Relaxed structures: K3RbSeTe4

The K and Rb atoms of K3RbSeTe4 were arranged in different patterns on the sites that they share. All patterns used one cell of 18 atoms with 8 of these sites, and the atoms and the lattice relaxed.

K3RbSeTe4 (R3m), relaxed in PBE (GPAW):
{"group": "R3m", "cell": {"a": 10.395, "c": 12.526}, "sites": [["K", "9b", 0.1803, 0.3606, 0.5915], ["Rb", "3a", 0, 0, 0.2176], ["Se", "3a", 0, 0, 0.5012], ["Te", "3a", 0, 0, 0.7268], ["Te", "9b", 0.1885, 0.3771, 0.0933]]}
